Relaxed surfaces of Sr2Ba4TiMnMg2Mo2O18 (Immm)

Miller indices refer to the conventional cell with roughly a = 17.0 Å, b = 8.0 Å, c = 5.6 Å. A slab's termination, or an adsorbate's site, needn't be the most stable one. Unless it was free, the lattice is the bulk crystal's, which may come from another functional.

A (301) slab with O2H added as an adsorbate (Ba16HMg8Mn4Mo8O74Sr8Ti4, net moment 3 μB), relaxed in r2SCAN+U with the first 52 atoms held:
123
Lattice="12.6381 0 0 -4.9977 15.0888 0 0 0 23.7426" pbc="T T F"
O 3.925 1.3 6.6
O 1.425 8.843 6.6
Ba 6.448 0.078 6.735
O 7.568 2.507 6.678
Ba 5.22 3.786 6.735
O 6.359 6.293 6.659
Ba 3.949 7.622 6.735
O 5.069 10.052 6.678
Ba 2.721 11.331 6.735
O 3.86 13.837 6.659
O 10.972 3.634 6.765
O 8.473 11.178 6.765
Sr 9.896 1.31 7.003
Sr 8.721 4.856 7.003
Sr 7.397 8.854 7.003
Sr 6.222 12.401 7.003
Mo 3.657 1.211 8.348
Mo 1.158 8.755 8.347
Mo -1.149 3.805 8.506
O 0.563 4.373 8.51
O 4.468 5.667 8.496
O 8.175 6.894 8.493
Mo -3.648 11.35 8.506
O -1.936 11.917 8.51
O 1.969 13.211 8.496
O 5.676 14.438 8.494
O 1.956 0.648 8.587
O 8.164 0.567 8.626
O 5.66 1.875 8.615
O 11.873 1.913 8.574
O 3.301 3.056 8.598
O 6.888 4.419 8.625
O 10.668 5.553 8.574
Mn 6.303 6.274 8.578
O 1.973 7.063 8.598
O 5.665 8.112 8.625
O -0.543 8.192 8.586
O 3.161 9.419 8.615
O 9.375 9.457 8.574
O 0.802 10.6 8.598
O 4.389 11.964 8.625
O 8.169 13.098 8.574
Mn 3.805 13.818 8.578
O -0.525 14.607 8.598
Mg 12.634 -0.001 8.732
O 9.333 3.092 8.694
Mg 10.136 7.543 8.732
O 6.834 10.636 8.694
Ti 7.503 2.484 8.768
Mg 2.545 5.029 8.812
Ti 5.004 10.029 8.768
Mg 0.046 12.573 8.812
O 11.338 3.753 10.475
O 6.283 6.263 10.471
O 8.837 11.302 10.482
O 3.783 13.815 10.471
O 3.799 1.249 10.58
Ba 10.032 1.222 10.629
Sr 5.044 3.901 10.635
Ba 8.785 5.003 10.641
Ba 0.057 6.294 10.636
O 1.226 8.767 10.617
Ba 7.543 8.805 10.648
Ba 6.297 12.535 10.641
Sr 1.337 14.927 10.647
O 7.451 2.457 10.673
Ba 1.286 2.577 10.674
Sr 3.827 7.493 10.696
O 10.136 7.533 10.706
O 4.984 10.03 10.654
Ba -1.206 10.172 10.69
Sr 2.499 11.424 10.668
O 0.117 12.616 10.734
Ba -2.401 13.741 10.689
O 7.621 15.085 10.702
O 2.682 4.993 10.835
Ti 3.739 1.232 12.37
O 0.69 4.481 12.422
Mg 6.356 6.333 12.42
Mg 3.839 13.807 12.419
O 1.912 6.868 12.539
Mo 10.111 7.533 12.517
Ti 1.248 8.883 12.467
O -1.781 11.971 12.513
Mo 7.607 15.078 12.51
O 1.826 0.564 12.591
O 8.03 0.709 12.598
Mg -1.226 3.793 12.573
O 6.871 4.188 12.573
O 5.551 8.286 12.583
O 3.071 9.372 12.638
O 0.707 10.669 12.565
Mg -3.665 11.347 12.645
O 4.371 11.779 12.592
O -0.574 14.468 12.629
O 3.148 2.986 12.658
O 9.415 3.101 12.69
Mn 2.322 5.059 12.668
O 8.33 6.932 12.659
O -0.696 8.115 12.652
O 6.893 10.676 12.713
Mn -0.063 12.582 12.708
O 1.962 13.212 12.744
O 5.822 14.517 12.656
O -0.554 1.767 12.773
O 4.528 5.696 12.801
O 10.707 5.777 12.781
O 9.545 9.279 12.768
O 8.186 13.345 12.794
O 5.489 1.788 12.877
Mo 7.726 2.533 12.887
Mo 5.191 10.114 12.886
Ba 4.912 3.788 14.346
O 2.581 5.016 14.271
H 0.299 7.198 14.491
Ba 3.591 7.493 14.458
Ba 2.248 11.267 14.539
O 0.132 12.617 14.506
Ba 1.155 14.911 14.458
O 7.4 2.46 14.616
O 1.339 8.778 14.597
O 4.84 9.983 14.61
O 0.817 7.58 15.223

A (301) slab with O2H added as an adsorbate (Ba16HMg8Mn4Mo8O74Sr8Ti4, net moment 0.2 μB), relaxed in r2SCAN+U with the first 52 atoms held:
123
Lattice="12.6381 0 0 -4.9977 15.0888 0 0 0 23.7426" pbc="T T F"
O 3.925 1.3 6.6
O 1.425 8.843 6.6
Ba 6.448 0.078 6.735
O 7.568 2.507 6.678
Ba 5.22 3.786 6.735
O 6.359 6.293 6.659
Ba 3.949 7.622 6.735
O 5.069 10.052 6.678
Ba 2.721 11.331 6.735
O 3.86 13.837 6.659
O 10.972 3.634 6.765
O 8.473 11.178 6.765
Sr 9.896 1.31 7.003
Sr 8.721 4.856 7.003
Sr 7.397 8.854 7.003
Sr 6.222 12.401 7.003
Mo 3.657 1.211 8.348
Mo 1.158 8.755 8.347
Mo -1.149 3.805 8.506
O 0.563 4.373 8.51
O 4.468 5.667 8.496
O 8.175 6.894 8.493
Mo -3.648 11.35 8.506
O -1.936 11.917 8.51
O 1.969 13.211 8.496
O 5.676 14.438 8.494
O 1.956 0.648 8.587
O 8.164 0.567 8.626
O 5.66 1.875 8.615
O 11.873 1.913 8.574
O 3.301 3.056 8.598
O 6.888 4.419 8.625
O 10.668 5.553 8.574
Mn 6.303 6.274 8.578
O 1.973 7.063 8.598
O 5.665 8.112 8.625
O -0.543 8.192 8.586
O 3.161 9.419 8.615
O 9.375 9.457 8.574
O 0.802 10.6 8.598
O 4.389 11.964 8.625
O 8.169 13.098 8.574
Mn 3.805 13.818 8.578
O -0.525 14.607 8.598
Mg 12.634 -0.001 8.732
O 9.333 3.092 8.694
Mg 10.136 7.543 8.732
O 6.834 10.636 8.694
Ti 7.503 2.484 8.768
Mg 2.545 5.029 8.812
Ti 5.004 10.029 8.768
Mg 0.046 12.573 8.812
O 11.342 3.751 10.483
O 6.271 6.256 10.479
O 8.84 11.306 10.482
O 3.777 13.817 10.476
Ba 10.033 1.235 10.637
O 3.809 1.262 10.592
Sr 5.008 3.901 10.633
Ba 8.793 5.006 10.648
O 1.256 8.787 10.634
Ba 7.54 8.789 10.65
Ba 6.293 12.532 10.638
Sr 1.343 14.933 10.637
O 12.627 -0.001 10.709
O 7.449 2.463 10.681
Ba 1.286 2.611 10.681
Ba 0.094 6.243 10.687
Sr 3.817 7.453 10.678
O 10.124 7.538 10.702
O 4.97 10.021 10.652
Ba -1.201 10.145 10.687
Sr 2.503 11.398 10.682
O 0.127 12.618 10.746
Ba -2.408 13.754 10.682
O 2.651 5.045 10.754
Ti 3.729 1.233 12.377
Mg 6.333 6.317 12.428
Ti 1.275 8.802 12.447
Mg 3.835 13.794 12.423
O 0.734 4.434 12.494
Mo 10.12 7.536 12.512
O -1.776 11.967 12.496
Mo 7.604 15.08 12.515
O 1.834 0.611 12.603
O 8.013 0.716 12.601
O 3.184 3.107 12.615
Mg -1.168 3.81 12.618
O 6.858 4.195 12.603
O 1.948 6.927 12.569
O -0.69 8.139 12.604
O 5.532 8.264 12.589
O 0.688 10.675 12.573
Mg -3.675 11.33 12.626
O 4.372 11.77 12.585
O -0.596 14.493 12.615
O 9.419 3.11 12.706
Mn 2.433 5.005 12.674
O 8.329 6.935 12.653
O 3.053 9.387 12.69
O 6.897 10.666 12.684
Mn -0.066 12.533 12.684
O 5.829 14.499 12.655
O -0.568 1.748 12.799
O 4.462 5.647 12.783
O 10.71 5.786 12.768
O 9.546 9.283 12.776
O 1.943 13.214 12.754
O -4.42 13.358 12.805
O 5.447 1.797 12.939
Mo 7.731 2.552 12.899
Mo 5.195 10.1 12.879
Ba 4.888 3.785 14.429
Ba 1.172 14.934 14.432
O 2.649 5.053 14.457
Ba 3.547 7.491 14.531
Ba 2.271 11.193 14.543
O 0.116 12.61 14.469
O 7.417 2.45 14.628
O 4.885 9.997 14.604
O 1.211 8.734 14.877
O 1.864 8.976 16.189
H 1.124 8.756 16.768

A (301) slab with O2H added as an adsorbate (Ba16HMg8Mn4Mo8O74Sr8Ti4, net moment 3 μB), relaxed in r2SCAN+U with the first 52 atoms held:
123
Lattice="12.6381 0 0 -4.9977 15.0888 0 0 0 23.7426" pbc="T T F"
O 3.925 1.3 6.6
O 1.425 8.843 6.6
Ba 6.448 0.078 6.735
O 7.568 2.507 6.678
Ba 5.22 3.786 6.735
O 6.359 6.293 6.659
Ba 3.949 7.622 6.735
O 5.069 10.052 6.678
Ba 2.721 11.331 6.735
O 3.86 13.837 6.659
O 10.972 3.634 6.765
O 8.473 11.178 6.765
Sr 9.896 1.31 7.003
Sr 8.721 4.856 7.003
Sr 7.397 8.854 7.003
Sr 6.222 12.401 7.003
Mo 3.657 1.211 8.348
Mo 1.158 8.755 8.347
Mo -1.149 3.805 8.506
O 0.563 4.373 8.51
O 4.468 5.667 8.496
O 8.175 6.894 8.493
Mo -3.648 11.35 8.506
O -1.936 11.917 8.51
O 1.969 13.211 8.496
O 5.676 14.438 8.494
O 1.956 0.648 8.587
O 8.164 0.567 8.626
O 5.66 1.875 8.615
O 11.873 1.913 8.574
O 3.301 3.056 8.598
O 6.888 4.419 8.625
O 10.668 5.553 8.574
Mn 6.303 6.274 8.578
O 1.973 7.063 8.598
O 5.665 8.112 8.625
O -0.543 8.192 8.586
O 3.161 9.419 8.615
O 9.375 9.457 8.574
O 0.802 10.6 8.598
O 4.389 11.964 8.625
O 8.169 13.098 8.574
Mn 3.805 13.818 8.578
O -0.525 14.607 8.598
Mg 12.634 -0.001 8.732
O 9.333 3.092 8.694
Mg 10.136 7.543 8.732
O 6.834 10.636 8.694
Ti 7.503 2.484 8.768
Mg 2.545 5.029 8.812
Ti 5.004 10.029 8.768
Mg 0.046 12.573 8.812
O 11.344 3.753 10.477
O 6.28 6.261 10.472
O 8.837 11.304 10.481
O 3.783 13.815 10.472
Ba 10.029 1.219 10.631
O 3.795 1.258 10.586
Sr 5.041 3.9 10.64
Ba 8.788 5.003 10.646
Ba 0.057 6.279 10.646
O 1.244 8.777 10.63
Ba 7.549 8.801 10.65
Ba 6.297 12.538 10.637
O 7.451 2.453 10.672
Ba 1.289 2.573 10.668
Sr 3.843 7.474 10.698
O 10.124 7.535 10.7
O 4.976 10.026 10.653
Ba -1.212 10.171 10.696
Sr 2.493 11.432 10.68
O 0.115 12.604 10.733
Ba -2.399 13.743 10.696
Sr 1.335 14.923 10.652
O 7.621 15.085 10.703
O 2.675 5.009 10.835
Ti 3.736 1.232 12.375
O 0.707 4.463 12.428
Mg 6.367 6.332 12.421
Ti 1.253 8.842 12.444
Mg 3.832 13.796 12.423
Mo 10.123 7.534 12.512
O -1.783 11.967 12.512
Mo 7.605 15.079 12.511
O 1.824 0.575 12.594
O 8.024 0.703 12.599
Mg -1.229 3.786 12.575
O 6.877 4.184 12.576
O 1.899 6.884 12.551
O -0.698 8.134 12.609
O 5.554 8.286 12.579
O 0.693 10.639 12.585
Mg -3.664 11.343 12.645
O 4.367 11.773 12.582
O -0.58 14.474 12.626
O 3.142 3.007 12.665
O 9.415 3.094 12.692
Mn 2.322 5.044 12.685
O 8.337 6.926 12.658
O 3.057 9.35 12.674
O 6.899 10.682 12.701
Mn -0.057 12.564 12.709
O 1.943 13.206 12.725
O 5.822 14.515 12.658
O -0.557 1.769 12.775
O 4.538 5.683 12.807
O 10.716 5.773 12.753
O 9.54 9.275 12.775
O 8.19 13.35 12.799
O 5.483 1.796 12.882
Mo 7.724 2.529 12.892
Mo 5.199 10.118 12.88
O 2.589 5.043 14.29
Ba 4.915 3.794 14.354
Ba 3.611 7.508 14.459
O 0.126 12.611 14.505
Ba 1.155 14.895 14.454
O 7.401 2.455 14.621
O 4.868 9.99 14.603
Ba 2.225 11.208 14.563
O 1.266 8.669 14.879
O 1.934 8.961 16.172
H 1.217 8.727 16.772

A (301) slab with O2H added as an adsorbate (Ba16HMg8Mn4Mo8O74Sr8Ti4, net moment 0.7 μB), relaxed in r2SCAN+U with the first 52 atoms held:
123
Lattice="12.6381 0 0 -4.9977 15.0888 0 0 0 23.7426" pbc="T T F"
O 3.925 1.3 6.6
O 1.425 8.843 6.6
Ba 6.448 0.078 6.735
O 7.568 2.507 6.678
Ba 5.22 3.786 6.735
O 6.359 6.293 6.659
Ba 3.949 7.622 6.735
O 5.069 10.052 6.678
Ba 2.721 11.331 6.735
O 3.86 13.837 6.659
O 10.972 3.634 6.765
O 8.473 11.178 6.765
Sr 9.896 1.31 7.003
Sr 8.721 4.856 7.003
Sr 7.397 8.854 7.003
Sr 6.222 12.401 7.003
Mo 3.657 1.211 8.348
Mo 1.158 8.755 8.347
Mo -1.149 3.805 8.506
O 0.563 4.373 8.51
O 4.468 5.667 8.496
O 8.175 6.894 8.493
Mo -3.648 11.35 8.506
O -1.936 11.917 8.51
O 1.969 13.211 8.496
O 5.676 14.438 8.494
O 1.956 0.648 8.587
O 8.164 0.567 8.626
O 5.66 1.875 8.615
O 11.873 1.913 8.574
O 3.301 3.056 8.598
O 6.888 4.419 8.625
O 10.668 5.553 8.574
Mn 6.303 6.274 8.578
O 1.973 7.063 8.598
O 5.665 8.112 8.625
O -0.543 8.192 8.586
O 3.161 9.419 8.615
O 9.375 9.457 8.574
O 0.802 10.6 8.598
O 4.389 11.964 8.625
O 8.169 13.098 8.574
Mn 3.805 13.818 8.578
O -0.525 14.607 8.598
Mg 12.634 -0.001 8.732
O 9.333 3.092 8.694
Mg 10.136 7.543 8.732
O 6.834 10.636 8.694
Ti 7.503 2.484 8.768
Mg 2.545 5.029 8.812
Ti 5.004 10.029 8.768
Mg 0.046 12.573 8.812
O 11.343 3.752 10.483
O 6.265 6.255 10.483
O 8.839 11.304 10.484
O 3.782 13.818 10.472
Ba 10.034 1.233 10.631
O 3.814 1.259 10.589
Sr 5.017 3.895 10.625
Ba 8.789 5.005 10.645
O 1.246 8.776 10.616
Ba 6.295 12.528 10.64
Sr 1.34 14.928 10.641
O 12.629 0 10.71
O 7.447 2.465 10.681
Ba 1.285 2.606 10.68
Ba 0.096 6.262 10.676
Sr 3.796 7.484 10.676
O 10.126 7.528 10.707
Ba 7.537 8.793 10.651
O 4.983 10.024 10.653
Ba -1.197 10.15 10.686
Sr 2.499 11.4 10.668
O 0.123 12.62 10.739
Ba -2.404 13.748 10.686
O 2.662 5.04 10.76
Ti 3.73 1.237 12.373
Mg 6.33 6.322 12.431
Mg 3.84 13.802 12.416
O 0.733 4.444 12.498
Mo 10.113 7.53 12.516
Ti 1.266 8.845 12.469
O -1.776 11.966 12.502
Mo 7.606 15.081 12.515
O 1.843 0.61 12.6
O 8.022 0.716 12.598
O 3.194 3.094 12.614
Mg -1.173 3.809 12.61
O 6.853 4.193 12.603
O 1.953 6.896 12.573
O -0.687 8.114 12.619
O 5.535 8.265 12.603
O 3.075 9.397 12.65
O 0.707 10.675 12.562
Mg -3.667 11.334 12.635
O 4.377 11.781 12.592
O -0.587 14.483 12.619
O 9.418 3.111 12.701
Mn 2.429 5.017 12.654
O 8.324 6.931 12.653
O 6.889 10.662 12.698
Mn -0.067 12.559 12.694
O 5.832 14.505 12.654
O -0.559 1.753 12.799
O 4.457 5.647 12.816
O 10.711 5.783 12.795
O 9.554 9.277 12.779
O 1.96 13.215 12.752
O -4.421 13.362 12.81
O 5.459 1.785 12.934
Mo 7.732 2.545 12.895
Mo 5.183 10.102 12.884
Ba 4.917 3.756 14.432
O 2.681 5.056 14.439
Ba 1.161 14.919 14.45
H 0.464 7.093 14.525
Ba 3.566 7.51 14.532
Ba 2.27 11.258 14.519
O 0.123 12.611 14.484
O 7.419 2.45 14.625
O 1.309 8.796 14.609
O 4.853 10.002 14.613
O 0.852 7.59 15.271

A (301) slab with O2H added as an adsorbate (Ba16HMg8Mn4Mo8O74Sr8Ti4, net moment 1 μB), relaxed in r2SCAN+U with the first 52 atoms held:
123
Lattice="12.6381 0 0 -4.9977 15.0888 0 0 0 23.7426" pbc="T T F"
O 3.925 1.3 6.6
O 1.425 8.843 6.6
Ba 6.448 0.078 6.735
O 7.568 2.507 6.678
Ba 5.22 3.786 6.735
O 6.359 6.293 6.659
Ba 3.949 7.622 6.735
O 5.069 10.052 6.678
Ba 2.721 11.331 6.735
O 3.86 13.837 6.659
O 10.972 3.634 6.765
O 8.473 11.178 6.765
Sr 9.896 1.31 7.003
Sr 8.721 4.856 7.003
Sr 7.397 8.854 7.003
Sr 6.222 12.401 7.003
Mo 3.657 1.211 8.348
Mo 1.158 8.755 8.347
Mo -1.149 3.805 8.506
O 0.563 4.373 8.51
O 4.468 5.667 8.496
O 8.175 6.894 8.493
Mo -3.648 11.35 8.506
O -1.936 11.917 8.51
O 1.969 13.211 8.496
O 5.676 14.438 8.494
O 1.956 0.648 8.587
O 8.164 0.567 8.626
O 5.66 1.875 8.615
O 11.873 1.913 8.574
O 3.301 3.056 8.598
O 6.888 4.419 8.625
O 10.668 5.553 8.574
Mn 6.303 6.274 8.578
O 1.973 7.063 8.598
O 5.665 8.112 8.625
O -0.543 8.192 8.586
O 3.161 9.419 8.615
O 9.375 9.457 8.574
O 0.802 10.6 8.598
O 4.389 11.964 8.625
O 8.169 13.098 8.574
Mn 3.805 13.818 8.578
O -0.525 14.607 8.598
Mg 12.634 -0.001 8.732
O 9.333 3.092 8.694
Mg 10.136 7.543 8.732
O 6.834 10.636 8.694
Ti 7.503 2.484 8.768
Mg 2.545 5.029 8.812
Ti 5.004 10.029 8.768
Mg 0.046 12.573 8.812
O 11.336 3.75 10.481
O 6.287 6.263 10.47
O 8.844 11.307 10.485
O 3.751 13.809 10.493
Ba 10.038 1.239 10.644
O 3.81 1.262 10.588
Sr 4.991 3.922 10.645
Ba 8.8 5.008 10.637
O 1.243 8.794 10.616
Ba 7.533 8.79 10.643
O 4.976 10.027 10.65
Ba 6.285 12.526 10.648
Sr 1.348 14.982 10.616
O 7.454 2.461 10.682
Ba 1.285 2.63 10.687
O 2.636 5.036 10.731
Ba 0.109 6.226 10.689
Sr 3.819 7.422 10.669
O 10.128 7.554 10.71
Ba -1.185 10.119 10.68
Sr 2.519 11.327 10.67
Ba -2.42 13.765 10.68
O 7.628 15.082 10.709
O 0.153 12.648 10.763
Ti 3.736 1.238 12.371
Mg 6.333 6.312 12.416
Mg 3.846 13.796 12.442
O 0.73 4.427 12.501
Mo 10.11 7.541 12.519
Ti 1.304 8.731 12.468
O -1.762 11.965 12.5
Mo 7.609 15.076 12.515
O 1.834 0.61 12.599
O 8.004 0.72 12.612
O 3.182 3.116 12.617
Mg -1.143 3.815 12.642
O 6.881 4.216 12.595
O 1.95 6.947 12.558
O -0.695 8.18 12.631
O 5.543 8.256 12.588
O 0.696 10.745 12.559
Mg -3.687 11.328 12.61
O 4.361 11.765 12.61
Mn -0.055 12.513 12.634
O -0.591 14.521 12.62
O 9.425 3.117 12.704
Mn 2.465 4.97 12.696
O 4.474 5.653 12.737
O 8.328 6.948 12.653
O 3.081 9.389 12.653
O 6.884 10.657 12.687
O 5.833 14.484 12.657
O -0.575 1.732 12.806
O -1.922 5.81 12.783
O 9.552 9.296 12.808
O -4.409 13.348 12.798
O 5.453 1.835 12.917
Mo 7.731 2.578 12.893
Mo 5.184 10.076 12.886
O 1.934 13.224 12.891
O 0.212 12.65 14.44
Ba 1.19 15.058 14.448
Ba 4.832 3.825 14.453
O 2.641 5.041 14.494
Ba 3.538 7.384 14.531
H -0.442 9.519 14.509
Ba 2.357 11.164 14.541
O 7.421 2.467 14.624
O 1.308 8.799 14.606
O 4.873 9.961 14.617
O 0.195 9.47 15.247
